Relaxed structures: TiSi on AlP(110)

The contact is strained to fit the semiconductor's face, in one or more orientations, and the learned potential PET-MAD chose the terminations. DFT then relaxed each cell, with the semiconductor's middle held.

A periodic cell with two interfaces (Al39P42Si34Ti38), relaxed in r2SCAN:
153
Lattice="3.8692 5.4719 0 -7.7385 5.4719 0 -3.631 -0.7553 42.3862" pbc="T T T"
Al -1.935 2.736 0
Al 1.935 2.736 0
P -3.869 4.104 0
P 0 4.104 0
Al -1.935 8.208 0
P -3.869 9.576 0
P -1.935 1.368 1.935
Al -7.738 5.472 1.935
Al -3.869 5.472 1.935
Al 0 5.472 1.935
P -5.804 6.84 1.935
P -1.935 6.84 1.935
Al -1.935 2.736 3.869
P -3.869 4.104 3.869
P 0 4.104 3.869
Al -5.804 8.208 3.869
Al -1.935 8.208 3.869
P -3.869 9.576 3.869
P -1.96 1.381 5.814
Al -7.757 5.511 5.755
Al -3.863 5.468 5.828
Al -0.008 5.452 5.823
P -5.802 6.841 5.804
P -1.93 6.839 5.805
P -3.878 9.588 7.631
Al -5.788 8.237 7.713
Al -1.955 8.224 7.733
Al -1.995 2.714 7.785
P -3.895 4.128 7.792
P -0.027 4.072 7.77
Al -7.804 5.561 9.455
Al -0.056 5.581 9.601
P -5.788 6.84 9.655
P -1.966 6.957 9.696
P -1.956 1.465 9.798
Al -3.674 5.352 9.828
P -6.565 8.212 11.28
P -3.737 9.66 11.373
P -3.764 3.755 11.824
Ti -1.341 2.991 11.913
Ti 1.617 5.081 11.964
Si -0.962 5.673 11.966
Ti -5.288 5.723 12.066
Si -7.7 6.345 12.149
Ti -2.169 7.957 12.069
Si -4.037 7.285 13.696
Ti -3.765 1.752 13.766
Si -0.15 4.497 13.81
Ti -2.722 5.118 13.769
Si -1.365 1.241 13.868
Si -5.111 3.976 13.879
Ti -7.556 4.497 13.907
Ti -6.583 7.829 13.86
Ti -1.255 3.069 15.649
Si -3.683 3.559 15.644
Ti 1.566 5.137 15.638
Ti -5.123 5.79 15.649
Si -0.994 5.759 15.632
Ti -2.3 7.89 15.631
Si -4.861 8.473 15.622
Si -7.576 6.317 15.673
Si -1.319 1.232 17.473
Ti -3.756 1.74 17.466
Si -5.169 3.964 17.468
Ti -7.613 4.469 17.454
Si -0.138 4.517 17.468
Ti -2.712 5.112 17.454
Si -4.002 7.248 17.466
Ti -6.572 7.86 17.464
Ti -1.264 3.062 19.289
Si -3.709 3.571 19.292
Ti 1.565 5.158 19.292
Ti -5.137 5.793 19.293
Si -1.01 5.762 19.29
Si -7.577 6.299 19.287
Ti -2.296 7.901 19.295
Si -4.869 8.5 19.291
Si -1.306 1.237 21.11
Ti -3.747 1.746 21.11
Si -5.173 3.968 21.127
Ti -7.618 4.477 21.118
Si -0.135 4.51 21.111
Ti -2.716 5.108 21.127
Si -4.007 7.243 21.117
Ti -6.578 7.847 21.105
Ti -1.262 3.067 22.942
Ti 1.576 5.15 22.941
Si -0.988 5.763 22.928
Si -7.575 6.311 22.93
Si -4.88 8.476 22.945
Si -3.711 3.563 22.953
Ti -5.13 5.796 22.959
Ti -2.309 7.885 22.957
Si -1.337 1.232 24.748
Ti -7.643 4.458 24.727
Ti -2.7 5.141 24.738
Ti -3.764 1.75 24.768
Si -5.194 3.988 24.783
Si -0.121 4.511 24.757
Si -4.021 7.266 24.828
Ti -6.569 7.843 24.768
Si -0.99 5.7 26.547
Si -7.616 6.24 26.472
Ti -6.129 2.419 26.593
Ti -1.271 3.028 26.622
Si -3.744 3.644 26.606
Ti -5.192 5.819 26.649
Ti -2.326 -0.344 26.678
Si -4.78 8.475 26.758
Ti -6.738 7.749 28.229
Ti -3.568 1.846 28.282
Al -7.337 4.462 28.483
P -8.971 6.571 28.47
Al -0.26 4.647 28.706
Al -3.432 4.739 28.784
P -1.932 6.515 28.872
P -5.457 5.892 29.176
Al -1.643 1.922 30.732
P -3.591 3.294 30.716
P -7.487 8.812 30.725
P -7.553 3.518 30.754
Al -5.67 2.135 30.905
Al -5.467 7.479 30.898
Al -3.611 4.71 32.675
Al 0.264 4.715 32.665
Al -7.497 4.759 32.721
P -9.435 6.093 32.703
P -1.683 6.081 32.709
P -5.538 6.084 32.779
Al -1.698 1.989 34.635
P -3.633 3.346 34.621
P -7.487 3.36 34.647
P -7.496 8.826 34.62
Al -5.566 1.969 34.651
Al -5.55 7.466 34.682
Al -7.497 4.719 36.582
Al -3.631 4.711 36.57
Al 0.24 4.712 36.569
P -9.434 6.089 36.575
P -5.561 6.085 36.599
P -1.696 6.081 36.587
Al -5.566 1.981 38.517
Al -1.696 1.981 38.517
P -7.5 3.349 38.517
P -3.631 3.349 38.517
Al -5.566 7.453 38.517
P -7.5 8.821 38.517
Al -7.5 4.717 40.452
Al -3.631 4.717 40.452
Al 0.238 4.717 40.452
P -9.435 6.085 40.452
P -5.566 6.085 40.452
P -1.696 6.085 40.452

A periodic cell with two interfaces (Al47P52Si36Ti43), relaxed in r2SCAN:
178
Lattice="7.7385 0 0 0 10.9438 0 2.3683 0.499 37.4363" pbc="T T T"
Al 1.935 2.736 0
Al 5.804 2.736 0
P 0 4.104 0
P 3.869 4.104 0
Al 1.935 8.208 0
Al 5.804 8.208 0
P 0 9.576 0
P 3.869 9.576 0
P 1.935 1.368 1.935
P 5.804 1.368 1.935
Al 3.869 5.472 1.935
Al 7.738 5.472 1.935
P 1.935 6.84 1.935
P 5.804 6.84 1.935
Al 3.869 10.944 1.935
Al 7.738 10.944 1.935
Al 1.935 2.736 3.869
Al 5.804 2.736 3.869
P 3.869 4.104 3.869
P 7.738 4.104 3.869
Al 1.935 8.208 3.869
Al 5.804 8.208 3.869
P 3.869 9.576 3.869
P 7.738 9.576 3.869
P 1.921 1.402 5.844
P 5.816 1.389 5.837
Al 3.855 5.484 5.761
Al 7.725 5.489 5.792
P 1.927 6.852 5.837
P 5.784 6.851 5.83
Al 7.74 10.946 5.807
Al 3.867 10.981 5.757
P 3.854 9.585 7.634
P 3.876 4.11 7.664
P 7.738 9.502 7.697
Al 5.817 2.733 7.818
Al 1.882 2.82 7.776
P 7.697 4.184 7.76
Al 1.954 8.177 7.838
Al 5.778 8.213 7.791
Al 3.852 0.146 9.432
Al 3.895 5.652 9.453
Al 7.754 5.67 9.614
Al 7.675 10.774 9.645
P 1.802 1.355 9.685
P 5.833 1.364 9.79
P 1.99 6.941 9.886
P 5.817 7.059 9.901
P 4.214 3.973 11.008
P 3.565 9.569 11.089
P 7.546 4.245 11.471
Al 8.289 2.041 11.597
P 7.954 9.597 11.779
Ti 5.581 5.679 12.099
Ti 5.609 2.374 12.22
Ti 5.562 9.468 12.288
Ti 2.595 7.87 12.403
Ti 2.772 0.349 12.588
Ti 2.783 4.105 12.822
Ti 7.549 0.431 13.672
Ti 7.542 7.842 13.703
Si 1.492 5.983 13.763
Si 4.933 0.455 13.918
Si 1.569 2.245 13.856
Ti 7.555 4.083 13.865
Si 4.874 7.679 13.867
Si 1.573 9.586 13.872
Si 4.964 4.091 14.105
Si 6.234 5.961 14.842
Si 6.216 2.233 14.901
Si 6.178 9.561 14.874
Si 1.952 0.447 15.287
Ti 3.669 2.268 15.314
Si 1.946 4.117 15.301
Ti 3.66 5.925 15.295
Si 1.946 7.747 15.262
Ti 3.675 9.569 15.342
Ti 8.285 5.937 16.347
Ti 8.268 9.566 16.319
Ti 8.285 2.276 16.354
Ti 5.794 0.43 16.636
Ti 5.81 4.12 16.634
Ti 5.791 7.743 16.617
Ti 2.714 0.451 17.709
Ti 2.715 4.102 17.709
Ti 2.705 7.746 17.698
Si 4.448 2.281 17.773
Si 4.439 5.926 17.778
Si 4.434 9.562 17.785
Si 7.85 0.45 18.098
Si 7.856 4.109 18.11
Si 7.845 7.745 18.098
Si 1.414 2.281 18.911
Si 1.425 5.924 18.915
Si 1.407 9.566 18.901
Si 4.824 0.455 19.248
Ti 6.564 2.279 19.322
Si 4.833 4.106 19.263
Ti 6.564 5.926 19.329
Si 4.829 7.742 19.26
Ti 6.556 9.569 19.31
Ti 3.457 2.292 20.382
Ti 3.463 5.926 20.418
Ti 3.45 9.564 20.366
Ti 8.727 0.454 20.651
Ti 8.736 4.107 20.676
Ti 8.747 7.73 20.665
Ti 5.607 0.432 21.682
Si 7.339 2.286 21.749
Ti 5.602 4.12 21.731
Ti 5.613 7.73 21.713
Si 7.364 9.545 21.728
Si 7.358 5.924 21.768
Si 3.011 0.453 22.129
Si 3.034 4.117 22.203
Si 3.027 7.751 22.182
Si 4.311 9.574 22.922
Si 4.307 2.259 22.956
Si 4.314 5.954 23.086
Si 7.735 0.427 23.158
Si 7.75 4.12 23.233
Si 7.772 7.744 23.221
Ti 1.691 2.258 23.357
Ti 1.741 9.593 23.394
Ti 1.747 5.952 23.451
Ti 6.372 9.507 24.215
Ti 6.397 2.25 24.302
Ti 6.434 5.973 24.358
Ti 3.85 0.464 24.682
Ti 3.977 3.972 24.787
Ti 3.877 7.938 24.838
Ti 8.339 0.42 25.625
Al 8.43 8.202 25.605
P 2.042 5.022 25.763
P 5.956 11.186 25.797
Al 8.381 3.181 25.912
P 2.495 9.81 25.949
P 6.139 4.203 25.997
P 4.368 7.352 27.501
P 4.214 2.078 27.653
Al 6.178 5.857 27.767
Al 2.425 6.055 27.833
P 8.124 7.265 27.757
Al 2.581 0.443 27.894
P 8.357 1.8 27.883
Al 6.181 0.819 28.021
Al 4.348 8.622 29.546
Al 8.148 8.714 29.642
Al 4.254 3.234 29.691
P 6.239 4.549 29.727
P 2.381 4.655 29.736
P 2.411 9.973 29.73
P 6.221 10.093 29.677
Al 8.228 3.264 29.762
Al 2.391 0.47 31.628
Al 6.229 0.489 31.636
P 8.188 1.839 31.644
P 4.301 1.864 31.63
Al 6.245 5.965 31.633
P 4.332 7.354 31.587
P 8.162 7.361 31.611
Al 2.378 6.015 31.655
Al 4.303 3.235 33.567
Al 8.172 3.235 33.567
P 2.368 4.603 33.567
P 6.237 4.603 33.567
Al 4.303 8.707 33.567
Al 8.172 8.707 33.567
P 2.368 10.075 33.567
P 6.237 10.075 33.567
Al 2.368 0.499 35.502
Al 6.237 0.499 35.502
P 4.303 1.867 35.502
P 8.172 1.867 35.502
Al 2.368 5.971 35.502
Al 6.237 5.971 35.502
P 4.303 7.339 35.502
P 8.172 7.339 35.502
